Relaxed structures: Pnma Ni2Si(100) on P63/mmc Li3As(10-10)

4 cells of Ni2Si(100) on 3 of Li3As(10-10), with [011] along [0001]; the film is strained by +2.7% and −5.0% in the plane and +2.0% along its normal. The learned potential PET-MAD placed the film on the substrate, for up to three pairs of terminations. DFT then relaxed up to 6 Å on each side of the interface, with the rest of the substrate held and the rest of the film rigid, and the same atoms of each slab alone.

The interface (36 As, 108 Li, 80 Ni and 40 Si atoms), relaxed in r2SCAN+rVV10:
264
Lattice="0 7.748 0 -13.0349 0 0 0 0 48" pbc="T T F"
Li -13.028 5.811 6.716
Li -8.683 5.811 6.716
Li -4.338 5.811 6.716
Li -10.86 0.576 8.023
Li -6.515 0.576 8.023
Li -2.17 0.576 8.023
Li -10.865 3.29 8.023
Li -6.52 3.29 8.023
Li -2.175 3.29 8.023
As -10.857 5.806 7.963
As -6.512 5.806 7.963
As -2.167 5.806 7.963
As -13.033 1.934 9.039
As -8.688 1.934 9.039
As -4.343 1.934 9.039
Li -8.693 4.53 9.18
Li -4.348 4.53 9.18
Li -0.004 4.53 9.18
Li -13.032 7.086 9.184
Li -8.687 7.086 9.184
Li -4.342 7.086 9.184
Li -10.862 1.93 10.386
Li -6.517 1.93 10.386
Li -2.172 1.93 10.386
Li -10.861 5.807 10.437
Li -6.516 5.807 10.437
Li -2.171 5.807 10.437
Li -8.692 0.654 11.647
Li -4.347 0.654 11.647
Li -0.002 0.654 11.647
Li -8.691 3.219 11.645
Li -4.346 3.219 11.645
Li -0.001 3.219 11.645
As -13.033 5.811 11.672
As -8.688 5.811 11.672
As -4.343 5.811 11.672
As -10.862 1.937 12.889
As -6.517 1.937 12.889
As -2.172 1.937 12.889
Li -10.862 4.527 12.889
Li -6.517 4.527 12.889
Li -2.172 4.527 12.889
Li -10.862 7.095 12.889
Li -6.517 7.095 12.889
Li -2.172 7.095 12.889
Li -8.69 1.937 14.144
Li -4.345 1.937 14.144
Li 0 1.937 14.144
Li -8.69 5.811 14.144
Li -4.345 5.811 14.144
Li 0 5.811 14.144
Li -10.862 0.653 15.398
Li -6.517 0.653 15.398
Li -2.172 0.653 15.398
Li -10.862 3.221 15.398
Li -6.517 3.221 15.398
Li -2.172 3.221 15.398
As -10.862 5.811 15.398
As -6.517 5.811 15.398
As -2.172 5.811 15.398
As -8.69 1.937 16.652
As -4.345 1.937 16.652
As 0 1.937 16.652
Li -8.69 4.527 16.652
Li -4.345 4.527 16.652
Li 0 4.527 16.652
Li -8.69 7.095 16.652
Li -4.345 7.095 16.652
Li 0 7.095 16.652
Li -10.862 1.937 17.907
Li -6.517 1.937 17.907
Li -2.172 1.937 17.907
Li -10.862 5.811 17.907
Li -6.517 5.811 17.907
Li -2.172 5.811 17.907
Li -8.69 0.653 19.161
Li -4.345 0.653 19.161
Li 0 0.653 19.161
Li -8.69 3.221 19.161
Li -4.345 3.221 19.161
Li 0 3.221 19.161
As -8.69 5.811 19.161
As -4.345 5.811 19.161
As 0 5.811 19.161
As -10.862 1.937 20.415
As -6.517 1.937 20.415
As -2.172 1.937 20.415
Li -10.862 4.527 20.415
Li -6.517 4.527 20.415
Li -2.172 4.527 20.415
Li -10.862 7.095 20.415
Li -6.517 7.095 20.415
Li -2.172 7.095 20.415
Li -8.69 1.937 21.669
Li -4.345 1.937 21.669
Li 0 1.937 21.669
Li -8.69 5.811 21.669
Li -4.345 5.811 21.669
Li 0 5.811 21.669
Li -10.862 0.653 22.924
Li -6.517 0.653 22.924
Li -2.172 0.653 22.924
Li -10.862 3.221 22.924
Li -6.517 3.221 22.924
Li -2.172 3.221 22.924
As -10.862 5.811 22.924
As -6.517 5.811 22.924
As -2.172 5.811 22.924
Li -0.022 4.561 23.968
Li -4.326 7.07 23.959
As -8.683 1.888 24.128
As -4.355 1.88 24.051
As -13.03 2.014 24.119
Li -8.732 7.061 24.058
Li -8.646 4.465 24.293
Li -13.019 7.173 24.277
Li -4.351 4.438 24.394
Li -10.863 1.859 25.342
Li -2.208 2.002 25.276
Li -6.482 2.215 25.303
Li -10.888 5.669 25.523
Li -6.501 6.021 25.556
Li -2.169 5.875 25.682
Li -4.357 0.695 26.307
Li -0.04 3.315 26.437
Li -8.566 0.635 26.468
Li -0.002 0.691 26.884
Li -8.798 3.217 26.936
As -8.716 5.736 26.885
As -12.979 5.906 27.048
As -4.377 5.867 27.066
Li -4.333 3.298 27.384
As -2.174 1.912 27.62
As -6.542 1.843 27.672
As -10.885 1.947 27.741
Li -6.623 4.469 27.771
Li -10.675 7.189 27.76
Li -11 4.606 28.14
Li -2.055 7.108 28.143
Li -6.723 6.984 28.233
Li -2.132 4.484 28.334
Li -4.528 0.781 28.673
Li -12.943 2.708 28.853
Li -8.745 1.387 29.03
Ni -8.905 5.122 29.446
Ni -4.56 5.286 29.522
Ni -12.43 6.863 29.479
Ni -5.791 3.03 29.599
Ni -2.412 1.188 29.785
Ni -11.123 1.256 30.05
Si -10.032 3.237 30.33
Si -3.663 3.213 30.328
Si -6.73 5.072 30.382
Si -0.292 5.077 30.397
Si -10.073 7.01 30.372
Si -6.713 1.208 30.463
Ni -7.831 7.08 30.492
Si -3.54 7.053 30.484
Ni -1.417 3.214 30.584
Si -0.276 1.138 30.73
Ni -7.867 3.186 30.947
Ni -11.118 5.109 30.875
Ni -4.561 1.293 31.138
Ni -1.37 6.975 31.063
Ni -2.733 5.005 31.544
Ni -9.042 1.139 31.618
Ni -12.225 3.043 31.611
Ni -5.657 6.816 31.559
Ni -5.501 3.624 31.923
Ni -8.782 5.413 31.949
Ni -11.922 7.363 31.882
Ni -2.221 1.525 32.13
Ni -6.634 1.469 32.718
Ni -9.928 3.365 32.654
Ni -0.145 5.335 32.662
Ni -3.403 7.241 32.759
Si -7.716 7.276 32.838
Si -10.964 1.436 32.851
Si -1.208 3.415 32.894
Si -4.495 5.342 32.962
Si -10.96 5.346 33.137
Si -7.74 3.418 33.189
Si -1.19 7.292 33.286
Si -4.453 1.46 33.365
Ni -0.088 1.458 33.447
Ni -3.4 3.387 33.456
Ni -6.692 5.339 33.45
Ni -9.884 7.258 33.455
Ni -8.751 1.598 34.141
Ni -12.016 3.561 34.133
Ni -2.23 5.44 34.129
Ni -5.529 7.382 34.145
Ni -5.779 3.073 34.436
Ni -9.036 4.971 34.431
Ni -12.248 6.892 34.417
Ni -2.469 1.098 34.498
Ni -11.111 1.24 35.185
Ni -1.334 3.177 35.185
Ni -4.593 5.114 35.185
Ni -7.852 7.051 35.185
Si -6.789 1.228 35.417
Si -10.047 3.164 35.417
Si -0.271 5.101 35.417
Si -3.53 7.038 35.417
Si -0.271 1.228 35.719
Si -3.53 3.165 35.719
Si -6.789 5.102 35.719
Si -10.047 7.039 35.719
Ni -4.593 1.241 35.95
Ni -7.852 3.178 35.95
Ni -11.11 5.115 35.95
Ni -1.334 7.052 35.95
Ni -8.989 1.132 36.608
Ni -12.248 3.069 36.608
Ni -2.472 5.006 36.608
Ni -5.731 6.943 36.608
Ni -2.267 1.537 36.923
Ni -5.526 3.474 36.923
Ni -8.785 5.411 36.923
Ni -12.043 7.348 36.923
Ni -6.653 1.441 37.68
Ni -9.912 3.378 37.68
Ni -0.135 5.315 37.68
Ni -3.394 7.252 37.68
Si -10.988 1.447 37.777
Si -1.212 3.384 37.777
Si -4.471 5.321 37.777
Si -7.73 7.258 37.777
Si -4.475 1.429 38.268
Ni -0.15 1.428 38.327
Si -7.734 3.366 38.268
Ni -3.409 3.365 38.327
Si -10.993 5.303 38.268
Ni -6.668 5.302 38.327
Ni -9.927 7.239 38.327
Si -1.216 7.24 38.268
Ni -8.79 1.519 39.047
Ni -12.049 3.456 39.047
Ni -2.273 5.393 39.047
Ni -5.532 7.33 39.047
Ni -2.471 1.13 39.454
Ni -5.729 3.067 39.454
Ni -8.988 5.004 39.454
Ni -12.247 6.941 39.454
Ni -11.137 1.264 40.045
Ni -1.361 3.201 40.045
Ni -4.619 5.138 40.045
Ni -7.878 7.075 40.045
Ni -4.6 1.236 40.647
Si -0.302 1.236 40.639
Ni -7.859 3.173 40.647
Si -3.56 3.173 40.639
Ni -11.117 5.11 40.647
Si -6.819 5.11 40.639
Si -10.078 7.047 40.639
Ni -1.341 7.047 40.647
Si -6.817 1.194 40.744
Si -10.076 3.131 40.744
Si -0.3 5.069 40.744
Si -3.558 7.006 40.744
Ni -9.037 1.135 41.385
Ni -12.296 3.072 41.385
Ni -2.52 5.009 41.385
Ni -5.778 6.946 41.385

The strained slab of Pnma Ni2Si(100) alone (80 Ni and 40 Si atoms), relaxed in r2SCAN+rVV10:
120
Lattice="0 7.748 0 -13.0349 0 0 0 0 25.6" pbc="T T F"
Ni -2.513 1.161 6.898
Ni -5.771 3.098 6.898
Ni -9.03 5.035 6.898
Ni -12.289 6.972 6.898
Si -0.293 1.216 7.471
Si -3.551 3.153 7.473
Si -6.81 5.09 7.473
Si -10.069 7.027 7.473
Si -6.823 1.266 7.597
Si -10.082 3.203 7.597
Si -0.306 5.14 7.597
Si -3.565 7.077 7.596
Ni -11.114 1.258 7.688
Ni -1.338 3.195 7.689
Ni -4.596 5.132 7.689
Ni -7.855 7.069 7.688
Ni -4.627 1.272 8.194
Ni -7.885 3.208 8.194
Ni -11.144 5.145 8.194
Ni -1.368 7.083 8.194
Ni -8.989 1.135 8.861
Ni -12.247 3.071 8.861
Ni -2.471 5.009 8.861
Ni -5.73 6.946 8.861
Ni -2.236 1.567 9.275
Ni -5.495 3.504 9.275
Ni -8.754 5.441 9.275
Ni -12.012 7.377 9.275
Ni -6.656 1.45 9.907
Ni -9.915 3.387 9.907
Ni -0.139 5.324 9.907
Ni -3.398 7.261 9.907
Si -10.978 1.461 10.091
Si -1.201 3.398 10.092
Si -4.46 5.335 10.092
Si -7.719 7.272 10.092
Si -4.442 1.504 10.426
Si -7.701 3.441 10.426
Si -10.96 5.378 10.426
Si -1.184 7.315 10.426
Ni -0.115 1.479 10.718
Ni -3.373 3.416 10.718
Ni -6.632 5.353 10.718
Ni -9.891 7.29 10.718
Ni -8.743 1.631 11.39
Ni -12.002 3.568 11.39
Ni -2.225 5.505 11.39
Ni -5.484 7.442 11.39
Ni -2.5 1.097 11.706
Ni -5.759 3.034 11.707
Ni -9.018 4.971 11.707
Ni -12.277 6.908 11.706
Ni -11.108 1.25 12.431
Ni -1.332 3.187 12.431
Ni -4.59 5.124 12.431
Ni -7.849 7.061 12.431
Si -6.786 1.238 12.663
Si -10.045 3.175 12.663
Si -0.269 5.112 12.663
Si -3.527 7.049 12.663
Si -0.269 1.238 12.964
Si -3.527 3.175 12.964
Si -6.786 5.112 12.964
Si -10.045 7.049 12.964
Ni -4.59 1.251 13.196
Ni -7.849 3.188 13.196
Ni -11.108 5.125 13.196
Ni -1.331 7.062 13.196
Ni -8.987 1.142 13.854
Ni -12.245 3.079 13.854
Ni -2.469 5.016 13.854
Ni -5.728 6.953 13.854
Ni -2.265 1.547 14.169
Ni -5.523 3.484 14.169
Ni -8.782 5.421 14.169
Ni -12.041 7.358 14.169
Ni -6.65 1.451 14.926
Ni -9.909 3.388 14.926
Ni -0.133 5.325 14.926
Ni -3.392 7.262 14.926
Si -10.986 1.457 15.023
Si -1.21 3.394 15.023
Si -4.468 5.331 15.023
Si -7.727 7.268 15.023
Si -4.473 1.439 15.513
Si -7.731 3.376 15.513
Si -10.99 5.313 15.513
Si -1.214 7.25 15.513
Ni -0.148 1.438 15.572
Ni -3.406 3.375 15.572
Ni -6.665 5.312 15.572
Ni -9.924 7.249 15.572
Ni -8.788 1.529 16.292
Ni -12.046 3.466 16.292
Ni -2.27 5.403 16.292
Ni -5.529 7.34 16.292
Ni -2.468 1.14 16.699
Ni -5.727 3.077 16.699
Ni -8.985 5.014 16.699
Ni -12.244 6.951 16.699
Ni -11.134 1.275 17.29
Ni -1.358 3.212 17.29
Ni -4.617 5.149 17.29
Ni -7.875 7.086 17.29
Ni -4.597 1.246 17.893
Si -0.299 1.246 17.885
Ni -7.856 3.183 17.893
Si -3.558 3.183 17.885
Ni -11.115 5.12 17.893
Si -6.816 5.12 17.885
Si -10.075 7.057 17.885
Ni -1.339 7.057 17.893
Si -6.815 1.205 17.989
Si -10.073 3.142 17.989
Si -0.297 5.079 17.989
Si -3.556 7.016 17.989
Ni -9.034 1.145 18.63
Ni -12.293 3.082 18.63
Ni -2.517 5.019 18.63
Ni -5.776 6.956 18.63

The interface (36 As, 108 Li, 80 Ni and 40 Si atoms), relaxed in r2SCAN+rVV10:
264
Lattice="0 7.748 0 -13.0349 0 0 0 0 48" pbc="T T F"
Li -13.028 5.811 6.826
Li -8.683 5.811 6.826
Li -4.338 5.811 6.826
Li -10.86 0.576 8.133
Li -6.515 0.576 8.133
Li -2.17 0.576 8.133
Li -10.865 3.29 8.133
Li -6.52 3.29 8.133
Li -2.175 3.29 8.133
As -10.857 5.806 8.073
As -6.512 5.806 8.073
As -2.167 5.806 8.073
As -13.033 1.934 9.149
As -8.688 1.934 9.149
As -4.343 1.934 9.149
Li -8.693 4.53 9.29
Li -4.348 4.53 9.29
Li -0.004 4.53 9.29
Li -13.032 7.086 9.294
Li -8.687 7.086 9.294
Li -4.342 7.086 9.294
Li -10.862 1.93 10.496
Li -6.517 1.93 10.496
Li -2.172 1.93 10.496
Li -10.861 5.807 10.547
Li -6.516 5.807 10.547
Li -2.171 5.807 10.547
Li -8.692 0.654 11.757
Li -4.347 0.654 11.757
Li -0.002 0.654 11.757
Li -8.691 3.219 11.755
Li -4.346 3.219 11.755
Li -0.001 3.219 11.755
As -13.033 5.811 11.782
As -8.688 5.811 11.782
As -4.343 5.811 11.782
As -10.862 1.937 12.999
As -6.517 1.937 12.999
As -2.172 1.937 12.999
Li -10.862 4.527 12.999
Li -6.517 4.527 12.999
Li -2.172 4.527 12.999
Li -10.862 7.095 12.999
Li -6.517 7.095 12.999
Li -2.172 7.095 12.999
Li -8.69 1.937 14.254
Li -4.345 1.937 14.254
Li 0 1.937 14.254
Li -8.69 5.811 14.254
Li -4.345 5.811 14.254
Li 0 5.811 14.254
Li -10.862 0.653 15.508
Li -6.517 0.653 15.508
Li -2.172 0.653 15.508
Li -10.862 3.221 15.508
Li -6.517 3.221 15.508
Li -2.172 3.221 15.508
As -10.862 5.811 15.508
As -6.517 5.811 15.508
As -2.172 5.811 15.508
As -8.69 1.937 16.762
As -4.345 1.937 16.762
As 0 1.937 16.762
Li -8.69 4.527 16.762
Li -4.345 4.527 16.762
Li 0 4.527 16.762
Li -8.69 7.095 16.762
Li -4.345 7.095 16.762
Li 0 7.095 16.762
Li -10.862 1.937 18.017
Li -6.517 1.937 18.017
Li -2.172 1.937 18.017
Li -10.862 5.811 18.017
Li -6.517 5.811 18.017
Li -2.172 5.811 18.017
Li -8.69 0.653 19.271
Li -4.345 0.653 19.271
Li 0 0.653 19.271
Li -8.69 3.221 19.271
Li -4.345 3.221 19.271
Li 0 3.221 19.271
As -8.69 5.811 19.271
As -4.345 5.811 19.271
As 0 5.811 19.271
As -10.862 1.937 20.525
As -6.517 1.937 20.525
As -2.172 1.937 20.525
Li -10.862 4.527 20.525
Li -6.517 4.527 20.525
Li -2.172 4.527 20.525
Li -10.862 7.095 20.525
Li -6.517 7.095 20.525
Li -2.172 7.095 20.525
Li -8.69 1.937 21.779
Li -4.345 1.937 21.779
Li 0 1.937 21.779
Li -8.69 5.811 21.779
Li -4.345 5.811 21.779
Li 0 5.811 21.779
Li -10.862 0.653 23.034
Li -6.517 0.653 23.034
Li -2.172 0.653 23.034
Li -10.862 3.221 23.034
Li -6.517 3.221 23.034
Li -2.172 3.221 23.034
As -10.862 5.811 23.034
As -6.517 5.811 23.034
As -2.172 5.811 23.034
As -0.001 1.931 24.137
Li -8.696 4.501 24.127
Li -4.369 4.585 24.133
Li -8.618 7.089 24.063
As -8.698 1.956 24.286
As -4.4 2.006 24.259
Li -0.04 7.049 24.257
Li -0.013 4.486 24.42
Li -4.293 7.202 24.511
Li -2.148 1.978 25.413
Li -11 2.489 25.493
Li -2.185 5.58 25.537
Li -6.519 1.554 25.653
Li -6.567 5.723 25.693
Li -10.837 5.728 25.783
Li -9.479 0.436 26.199
Li -12.812 0.807 26.353
Li -4.445 3.312 26.527
Li -8.439 3.096 26.75
As -0.072 5.999 26.803
As -4.339 5.897 26.907
As -8.599 5.989 27.267
Li -4.313 0.813 27.505
Li -2.15 7.282 27.553
As -10.916 1.738 27.782
As -2.149 2.212 27.8
Li -12.767 3.573 27.924
Li -2.068 4.813 28.146
Li -6.392 7.232 28.062
As -6.445 2.12 28.235
Li -10.985 6.733 28.354
Li -8.671 0.825 28.482
Li -9.87 3.99 28.587
Li -6.698 4.672 28.564
Li -0.259 0.753 28.72
Li -4.293 3.39 29.05
Ni -4.035 6.348 29.187
Ni -8.18 6.481 29.868
Si -2.807 0.861 29.979
Ni -11.271 0.999 29.997
Ni -1.612 2.929 29.965
Ni -5.096 0.95 30.067
Ni -1.694 6.632 30.134
Ni -7.939 2.643 30.189
Ni -11.48 4.652 30.328
Si -5.896 6.593 30.609
Si -2.847 4.813 30.819
Si -12.546 6.717 30.818
Si -9.197 0.78 30.904
Si -12.525 2.757 30.901
Si -9.201 4.643 30.99
Ni -0.708 0.881 31.102
Ni -10.352 6.632 31.085
Ni -3.64 2.669 31.222
Ni -6.96 4.732 31.186
Si -5.923 2.712 31.346
Ni -0.612 4.755 31.411
Ni -7.068 0.656 31.489
Ni -10.277 2.738 31.494
Ni -3.756 6.922 31.467
Ni -4.801 4.606 32.232
Ni -11.511 0.647 32.348
Ni -8.282 6.439 32.342
Ni -1.561 2.709 32.413
Ni -7.971 3.026 32.631
Ni -1.382 6.847 32.616
Ni -4.773 1.111 32.657
Ni -11.168 4.923 32.684
Ni -5.869 6.725 33.014
Ni -9.12 0.933 33.221
Ni -2.594 4.831 33.21
Ni -12.32 2.849 33.285
Si -0.439 0.951 33.514
Si -3.635 2.902 33.538
Si -6.904 4.852 33.537
Si -10.215 6.778 33.535
Si -6.9 0.976 33.727
Si -0.388 4.827 33.682
Si -3.666 6.798 33.696
Si -10.145 2.914 33.779
Ni -2.599 0.953 34.113
Ni -5.834 2.921 34.116
Ni -12.38 6.748 34.147
Ni -9.094 4.837 34.154
Ni -11.182 1.086 34.784
Ni -1.408 3.05 34.807
Ni -4.674 5.025 34.752
Ni -7.895 6.933 34.757
Ni -4.995 0.505 35.045
Ni -8.231 2.465 35.063
Ni -11.518 4.425 35.085
Ni -1.746 6.352 35.058
Ni -0.544 0.689 35.833
Ni -3.802 2.626 35.833
Ni -7.061 4.563 35.833
Ni -10.32 6.5 35.833
Si -9.257 0.677 36.065
Si -12.515 2.614 36.065
Si -2.739 4.551 36.065
Si -5.998 6.488 36.065
Si -2.739 0.677 36.367
Si -5.998 2.614 36.367
Si -9.257 4.551 36.367
Si -12.515 6.488 36.367
Ni -7.069 0.687 36.613
Ni -10.328 2.624 36.613
Ni -0.551 4.561 36.613
Ni -3.81 6.498 36.613
Ni -11.45 0.584 37.267
Ni -1.674 2.521 37.267
Ni -4.933 4.458 37.267
Ni -8.191 6.395 37.267
Ni -4.755 0.948 37.535
Ni -8.014 2.885 37.535
Ni -11.273 4.822 37.535
Ni -1.497 6.759 37.535
Ni -9.13 0.869 38.39
Si -0.429 0.859 38.425
Ni -12.389 2.806 38.39
Si -3.688 2.796 38.425
Si -6.947 4.733 38.425
Ni -2.613 4.743 38.39
Si -10.205 6.67 38.425
Ni -5.871 6.68 38.39
Ni -2.619 0.853 38.861
Ni -5.878 2.79 38.861
Ni -9.136 4.727 38.861
Ni -12.395 6.664 38.861
Si -6.957 0.845 38.951
Si -10.216 2.782 38.951
Si -0.44 4.719 38.951
Si -3.699 6.656 38.951
Ni -11.289 0.906 39.817
Ni -1.512 2.843 39.817
Ni -4.771 4.78 39.817
Ni -8.03 6.717 39.817
Ni -4.871 0.694 40.044
Ni -8.13 2.631 40.044
Ni -11.389 4.568 40.044
Ni -1.613 6.505 40.044
Ni -0.525 0.754 40.73
Ni -3.783 2.691 40.73
Ni -7.042 4.628 40.73
Ni -10.301 6.565 40.73
Si -9.211 0.75 40.884
Si -12.47 2.687 40.884
Si -2.693 4.624 40.884
Si -5.952 6.561 40.884
Si -2.701 0.774 41.175
Si -5.96 2.711 41.175
Si -9.218 4.648 41.175
Si -12.477 6.585 41.175
Ni -7.022 0.75 41.281
Ni -10.281 2.687 41.281
Ni -0.504 4.624 41.281
Ni -3.763 6.561 41.281

The strained slab of Pnma Ni2Si(100) alone (80 Ni and 40 Si atoms), relaxed in r2SCAN+rVV10:
120
Lattice="0 7.748 0 -13.0349 0 0 0 0 25.6" pbc="T T F"
Ni -11.344 0.894 7.103
Ni -1.568 2.83 7.103
Ni -4.827 4.768 7.103
Ni -8.085 6.705 7.103
Ni -4.836 0.887 7.331
Ni -8.095 2.824 7.33
Ni -11.354 4.761 7.329
Ni -1.577 6.698 7.33
Si -9.164 0.898 7.669
Si -12.423 2.836 7.667
Si -2.647 4.773 7.666
Si -5.905 6.71 7.669
Si -2.659 0.891 7.944
Si -5.918 2.828 7.943
Si -9.177 4.765 7.941
Si -12.435 6.702 7.942
Ni -0.451 0.947 8.269
Ni -3.711 2.884 8.269
Ni -6.97 4.821 8.269
Ni -10.228 6.757 8.269
Ni -7.022 0.841 8.467
Ni -10.281 2.778 8.466
Ni -0.505 4.715 8.466
Ni -3.763 6.651 8.467
Ni -11.453 0.653 9.512
Ni -1.678 2.59 9.512
Ni -4.937 4.527 9.512
Ni -8.195 6.464 9.512
Ni -4.607 1.155 9.775
Ni -7.866 3.092 9.775
Ni -11.126 5.029 9.775
Ni -1.349 6.966 9.775
Ni -9.078 0.99 10.074
Ni -12.337 2.927 10.072
Ni -2.561 4.864 10.071
Ni -5.82 6.801 10.074
Si -6.872 1.028 10.726
Si -0.355 1.045 10.693
Si -10.131 2.965 10.725
Si -3.614 2.982 10.693
Si -6.874 4.919 10.693
Si -0.355 4.902 10.724
Si -3.613 6.839 10.725
Si -10.132 6.855 10.693
Ni -2.556 0.986 11.304
Ni -5.815 2.923 11.304
Ni -9.074 4.86 11.304
Ni -12.332 6.797 11.304
Ni -11.122 1.209 11.878
Ni -1.346 3.146 11.878
Ni -4.604 5.083 11.878
Ni -7.864 7.019 11.879
Ni -5.009 0.5 12.153
Ni -8.268 2.437 12.153
Ni -11.527 4.374 12.153
Ni -1.75 6.311 12.153
Ni -0.536 0.69 12.97
Ni -3.795 2.627 12.97
Ni -7.054 4.564 12.97
Ni -10.313 6.501 12.97
Si -9.249 0.677 13.201
Si -12.508 2.614 13.201
Si -2.732 4.551 13.201
Si -5.991 6.488 13.201
Si -2.732 0.677 13.503
Si -5.991 2.614 13.503
Si -9.249 4.551 13.503
Si -12.508 6.488 13.503
Ni -7.062 0.687 13.75
Ni -10.32 2.624 13.75
Ni -0.544 4.561 13.75
Ni -3.803 6.498 13.75
Ni -11.443 0.584 14.403
Ni -1.666 2.521 14.403
Ni -4.925 4.458 14.403
Ni -8.184 6.396 14.403
Ni -4.748 0.948 14.671
Ni -8.007 2.885 14.671
Ni -11.266 4.822 14.671
Ni -1.49 6.759 14.671
Ni -9.123 0.87 15.526
Ni -12.382 2.807 15.526
Ni -2.605 4.744 15.526
Ni -5.864 6.681 15.526
Si -0.422 0.86 15.561
Si -3.681 2.797 15.561
Si -6.939 4.734 15.561
Si -10.198 6.671 15.561
Ni -2.612 0.853 15.997
Ni -5.871 2.79 15.997
Ni -9.129 4.728 15.997
Ni -12.388 6.665 15.997
Si -6.95 0.845 16.087
Si -10.209 2.782 16.087
Si -0.433 4.719 16.087
Si -3.691 6.656 16.087
Ni -11.281 0.906 16.953
Ni -1.505 2.843 16.953
Ni -4.764 4.78 16.953
Ni -8.023 6.717 16.953
Ni -4.864 0.695 17.181
Ni -8.123 2.632 17.181
Ni -11.382 4.569 17.181
Ni -1.605 6.506 17.181
Ni -0.517 0.754 17.866
Ni -3.776 2.691 17.866
Ni -7.035 4.628 17.866
Ni -10.294 6.565 17.866
Si -9.204 0.751 18.02
Si -12.462 2.688 18.02
Si -2.686 4.625 18.02
Si -5.945 6.562 18.02
Si -2.694 0.774 18.311
Si -5.952 2.711 18.311
Si -9.211 4.648 18.311
Si -12.47 6.585 18.311
Ni -7.015 0.751 18.417
Ni -10.273 2.688 18.417
Ni -0.497 4.625 18.417
Ni -3.756 6.562 18.417
